Relaxed structures: Fm-3m BaF2(110) on Pmc21 ScAlN2(110) [wurtzite (10-10)]

4 cells of BaF2(110) on 3 of ScAlN2(110), with [1-10] along [1-11]; the film is strained by −1.8% and −4.5% in the plane and +3.0% along its normal. The learned potential PET-MAD placed the film on the substrate, for up to three pairs of terminations. DFT then relaxed up to 6 Å on each side of the interface, with the rest of the substrate held and the rest of the film rigid, and the same atoms of each slab alone.

The interface (42 Al, 36 Ba, 72 F, 84 N and 42 Sc atoms), relaxed in r2SCAN+rVV10:
276
Lattice="4.9339 6.7844 0 -9.8678 6.7844 0 0 0 51.84" pbc="T T F"
Sc -2.418 4.677 6.537
Sc 2.516 4.677 6.537
Sc -2.418 11.462 6.537
N -0.53 1.122 6.654
N -5.371 4.73 6.696
N -0.437 4.73 6.696
N -5.464 7.907 6.654
N -0.53 7.907 6.654
N -5.371 11.514 6.696
Al -7.2 8.007 7.019
Al -2.266 8.007 7.019
Al 2.668 8.007 7.019
Sc -0.011 2.88 7.527
N -7.933 6.409 7.47
Al -4.899 6.357 7.503
N -2.999 6.409 7.47
Al 0.035 6.357 7.503
N 1.935 6.409 7.47
Sc -4.944 9.665 7.527
Sc -0.011 9.665 7.527
Al -4.899 13.141 7.503
N -2.77 2.896 7.631
N -7.704 9.681 7.631
N -2.77 9.681 7.631
Al -2.368 2.873 9.549
Sc -7.413 6.293 9.497
Sc -2.479 6.293 9.497
Sc 2.455 6.294 9.497
N -5.261 6.376 9.466
N -0.327 6.376 9.466
N 4.607 6.376 9.466
Al -7.302 9.657 9.549
Al -2.368 9.657 9.549
N -0.497 2.753 9.555
N -5.431 9.538 9.555
N -0.497 9.538 9.555
Al 0.078 1.21 10.429
Al -4.856 7.995 10.429
Al 0.078 7.995 10.429
N -7.898 8.082 10.359
N -2.964 8.082 10.359
N 1.97 8.082 10.359
Sc -4.944 4.517 10.472
N -2.776 4.477 10.516
Sc -0.01 4.517 10.472
N 2.157 4.477 10.516
Sc -4.944 11.301 10.472
N -2.776 11.261 10.516
N -0.308 1.225 12.334
N -5.242 8.01 12.334
N -0.308 8.01 12.334
Al -2.375 4.495 12.402
Al 2.559 4.495 12.402
Sc -7.404 7.968 12.357
Sc -2.47 7.968 12.357
Sc 2.464 7.968 12.357
Al -2.375 11.279 12.402
N -5.431 4.391 12.46
N -0.497 4.391 12.46
N -5.431 11.176 12.46
Al 0.092 2.847 13.328
N -2.964 2.951 13.269
N 1.97 2.951 13.269
Al -4.842 9.631 13.328
Al 0.092 9.631 13.328
N -2.964 9.735 13.269
N -7.709 6.117 13.396
N -2.775 6.117 13.396
N 2.159 6.117 13.396
Sc -4.937 6.158 13.373
Sc -0.003 6.158 13.373
Sc -4.937 12.943 13.373
N -0.308 2.852 15.23
N -5.242 9.636 15.23
N -0.308 9.636 15.23
Sc -2.47 2.81 15.253
Al -7.309 6.121 15.299
Al -2.375 6.121 15.299
Al 2.559 6.121 15.299
Sc -7.404 9.594 15.253
Sc -2.47 9.594 15.253
N -5.431 6.018 15.357
N -0.497 6.018 15.357
N -5.431 12.802 15.357
Al -4.842 4.473 16.224
Al 0.092 4.473 16.224
N -2.964 4.577 16.166
N 1.97 4.577 16.166
Al -4.842 11.258 16.224
N -2.964 11.361 16.166
Sc -0.003 1 16.269
N -7.709 7.743 16.293
N -2.775 7.743 16.293
N 2.159 7.743 16.293
Sc -4.937 7.785 16.269
Sc -0.003 7.785 16.269
Sc -2.47 4.436 18.15
Sc 2.464 4.436 18.15
N -5.242 4.478 18.126
N -0.308 4.478 18.126
Sc -2.47 11.221 18.15
N -5.242 11.262 18.126
Al -7.309 7.748 18.195
Al -2.375 7.748 18.195
Al 2.559 7.748 18.195
N -0.497 0.86 18.253
N -5.431 7.644 18.253
N -0.497 7.644 18.253
Al -4.842 6.1 19.12
Al 0.092 6.1 19.12
N -7.898 6.203 19.062
N -2.964 6.203 19.062
N 1.97 6.203 19.062
Al -4.842 12.884 19.12
N -2.775 2.585 19.189
Sc -0.003 2.627 19.166
N -7.709 9.37 19.189
Sc -4.937 9.411 19.166
N -2.775 9.37 19.189
Sc -0.003 9.411 19.166
N -5.271 6.124 21.016
Sc -2.486 6.086 21.036
N -0.316 6.141 21
N -5.227 12.871 21.038
Al -2.387 2.591 21.094
Sc -7.43 6.072 21.079
Sc 2.474 6.074 21.062
N -5.439 9.31 21.144
Al -7.319 9.39 21.079
Al -2.368 9.373 21.076
N -0.495 2.505 21.163
N -0.481 9.28 21.152
N -2.986 7.842 21.925
Al 0.096 0.934 21.986
N -2.81 4.228 22.009
Sc -4.957 4.286 22.043
Sc -0.021 4.331 21.992
Al -4.858 7.748 21.984
Al 0.119 7.732 22.009
N 2 7.828 21.991
N -7.904 7.865 21.968
N 2.136 4.207 22.072
Sc -4.922 11.031 22.097
N -2.774 10.964 22.061
N -0.282 0.933 23.939
Al -2.454 4.29 23.914
Sc -2.512 7.711 23.911
N -0.317 7.72 23.905
N -5.256 7.805 23.877
Al 2.497 4.249 23.978
N -0.562 4.264 23.966
Sc 2.47 7.701 24.032
Sc -7.402 7.819 23.971
Al -2.343 10.953 23.992
N -5.395 4.16 24.061
N -5.47 10.923 24.133
Al 0.112 2.672 24.442
N -7.655 5.904 24.658
Al 0.18 9.346 24.71
N -2.925 2.739 24.843
N 2.038 5.834 24.854
N -2.926 5.885 24.871
Sc -5.072 6.021 24.944
Al -4.757 9.36 24.853
N -2.934 9.446 24.925
Sc -4.709 12.642 24.938
N 1.819 2.769 25.029
Sc 0.007 5.957 25.023
F -0.215 9.316 26.487
F -5.284 9.181 26.566
F -5.075 6.236 26.951
F -0.309 6.286 27.01
F -4.727 12.358 26.996
Ba -3.215 4.213 27.114
Ba 2.67 4.573 27.195
F -0.561 3.666 27.328
Ba -2.253 8 27.288
Ba 0.38 1.385 27.494
F 3.052 7.17 27.621
F -3.077 6.196 28.942
Ba -5.462 7.677 29.326
F -8.088 7.288 29.397
F -5.82 10.387 29.39
F 1.69 5.232 29.545
F -3.203 8.974 29.47
Ba -3.391 11.455 29.478
F -5.882 5.182 29.598
F -0.7 7.455 29.565
F -0.661 2.098 29.706
F -3.16 3.558 29.662
Ba -0.841 4.808 29.698
Ba 1.78 7.851 29.699
Ba -4.504 4.553 31.732
F -4.51 7.167 31.725
F -6.857 8.668 31.734
F -4.459 12.173 31.699
Ba 0.519 1.202 31.834
F 0.443 3.812 31.812
Ba 2.963 4.454 31.765
F 2.968 7.067 31.829
Ba -2.037 8.008 31.759
F -2.135 10.587 31.77
F -2.018 5.414 31.897
F 0.492 8.737 31.863
F -0.736 1.961 34.039
F -3.253 3.749 34.039
Ba -0.762 4.55 34.04
F -5.67 5.353 34.039
F 1.731 5.353 34.039
F -8.187 7.141 34.039
F -0.786 7.141 34.039
Ba -5.696 7.942 34.04
Ba 1.705 7.942 34.04
F -3.203 8.745 34.039
F -5.72 10.533 34.039
Ba -3.229 11.334 34.04
Ba 0.471 1.158 36.282
F 0.447 3.749 36.281
Ba -4.463 4.55 36.282
Ba 2.938 4.55 36.282
F -1.97 5.353 36.281
F -4.487 7.141 36.281
F 2.914 7.141 36.281
Ba -1.996 7.942 36.282
F -6.904 8.745 36.281
F 0.497 8.745 36.281
F -2.02 10.533 36.281
F -4.437 12.137 36.281
F -0.736 1.961 38.523
F -3.253 3.749 38.522
Ba -0.762 4.55 38.523
F -5.67 5.353 38.523
F 1.731 5.353 38.523
F -8.187 7.141 38.522
F -0.786 7.141 38.522
Ba -5.696 7.942 38.523
Ba 1.705 7.942 38.523
F -3.203 8.745 38.523
F -5.72 10.533 38.522
Ba -3.229 11.334 38.523
Ba 0.471 1.156 40.758
F 0.444 3.756 40.783
Ba -4.463 4.548 40.758
Ba 2.938 4.548 40.758
F -1.963 5.344 40.784
F -4.49 7.148 40.783
F 2.911 7.148 40.783
Ba -1.996 7.94 40.758
F -6.896 8.736 40.784
F 0.504 8.736 40.784
F -2.023 10.54 40.783
F -4.429 12.128 40.784
F -0.722 1.95 43.012
F -3.264 3.756 43.01
F -5.656 5.342 43.012
F 1.745 5.342 43.012
F -8.198 7.148 43.01
F -0.797 7.148 43.01
F -3.189 8.734 43.012
F -5.731 10.54 43.01
Ba -0.762 4.548 43.076
Ba -5.696 7.94 43.076
Ba 1.705 7.94 43.076
Ba -3.229 11.332 43.076
Ba 0.474 1.155 45.15
Ba -4.46 4.547 45.15
Ba 2.941 4.547 45.15
Ba -1.993 7.939 45.15
F 0.529 3.705 45.227
F -2.042 5.387 45.23
F -4.405 7.097 45.227
F 2.996 7.097 45.227
F -6.976 8.779 45.23
F 0.425 8.779 45.23
F -1.938 10.489 45.227
F -4.509 12.171 45.23

The strained slab of Fm-3m BaF2(110) alone (36 Ba and 72 F atoms), relaxed in r2SCAN+rVV10:
108
Lattice="4.9339 6.7844 0 -9.8678 6.7844 0 0 0 32" pbc="T T F"
Ba 0.462 1.168 7.131
F 0.517 3.719 7.054
Ba -4.471 4.561 7.131
Ba 2.929 4.561 7.131
F -2.054 5.401 7.051
F -4.417 7.111 7.054
F 2.984 7.111 7.054
Ba -2.004 7.953 7.131
F -6.988 8.793 7.051
F 0.413 8.793 7.051
F -1.95 10.503 7.054
F -4.521 12.185 7.051
Ba -0.773 4.561 9.206
Ba -5.707 7.954 9.206
Ba 1.694 7.954 9.206
Ba -3.24 11.346 9.206
F -0.734 1.964 9.269
F -3.275 3.77 9.271
F -5.668 5.356 9.269
F 1.733 5.356 9.269
F -8.209 7.162 9.271
F -0.808 7.162 9.271
F -3.201 8.748 9.269
F -5.742 10.554 9.271
Ba 0.459 1.17 11.523
F 0.431 3.77 11.498
Ba -4.475 4.562 11.523
Ba 2.926 4.562 11.523
F -1.974 5.357 11.498
F -4.503 7.162 11.498
F 2.898 7.163 11.498
Ba -2.008 7.954 11.523
F -6.908 8.75 11.498
F 0.493 8.75 11.498
F -2.036 10.555 11.498
F -4.441 12.142 11.498
F -0.748 1.975 13.758
F -3.265 3.762 13.758
Ba -0.774 4.563 13.759
F -5.682 5.367 13.758
F 1.719 5.367 13.758
F -8.199 7.154 13.758
F -0.798 7.155 13.758
Ba -5.708 7.955 13.759
Ba 1.693 7.955 13.759
F -3.215 8.759 13.758
F -5.732 10.547 13.758
Ba -3.241 11.348 13.759
Ba 0.46 1.171 16
F 0.435 3.762 15.999
Ba -4.474 4.563 16
Ba 2.927 4.563 16
F -1.981 5.367 16
F -4.498 7.154 15.999
F 2.903 7.155 15.999
Ba -2.007 7.956 16
F -6.915 8.759 16
F 0.485 8.759 16
F -2.031 10.547 15.999
F -4.448 12.151 16
F -0.748 1.975 18.242
F -3.265 3.762 18.241
Ba -0.774 4.563 18.242
F -5.682 5.367 18.242
F 1.719 5.367 18.242
F -8.199 7.154 18.241
F -0.798 7.155 18.241
Ba -5.708 7.955 18.242
Ba 1.693 7.955 18.242
F -3.215 8.759 18.242
F -5.732 10.547 18.241
Ba -3.241 11.348 18.242
Ba 0.46 1.17 20.477
F 0.432 3.77 20.502
Ba -4.474 4.562 20.477
Ba 2.927 4.562 20.477
F -1.974 5.357 20.503
F -4.502 7.162 20.502
F 2.899 7.162 20.502
Ba -2.007 7.954 20.477
F -6.908 8.749 20.503
F 0.493 8.749 20.503
F -2.035 10.554 20.502
F -4.441 12.142 20.503
F -0.733 1.964 22.731
F -3.275 3.77 22.729
F -5.667 5.356 22.731
F 1.734 5.356 22.731
F -8.209 7.162 22.729
F -0.809 7.162 22.729
F -3.2 8.748 22.731
F -5.742 10.554 22.729
Ba -0.773 4.561 22.795
Ba -5.707 7.953 22.795
Ba 1.694 7.953 22.795
Ba -3.24 11.346 22.795
Ba 0.462 1.168 24.868
F 0.517 3.719 24.946
Ba -4.471 4.56 24.868
Ba 2.929 4.56 24.868
F -2.053 5.401 24.949
F -4.417 7.111 24.946
F 2.984 7.111 24.946
Ba -2.005 7.952 24.868
F -6.987 8.793 24.949
F 0.413 8.793 24.949
F -1.95 10.503 24.946
F -4.521 12.185 24.949
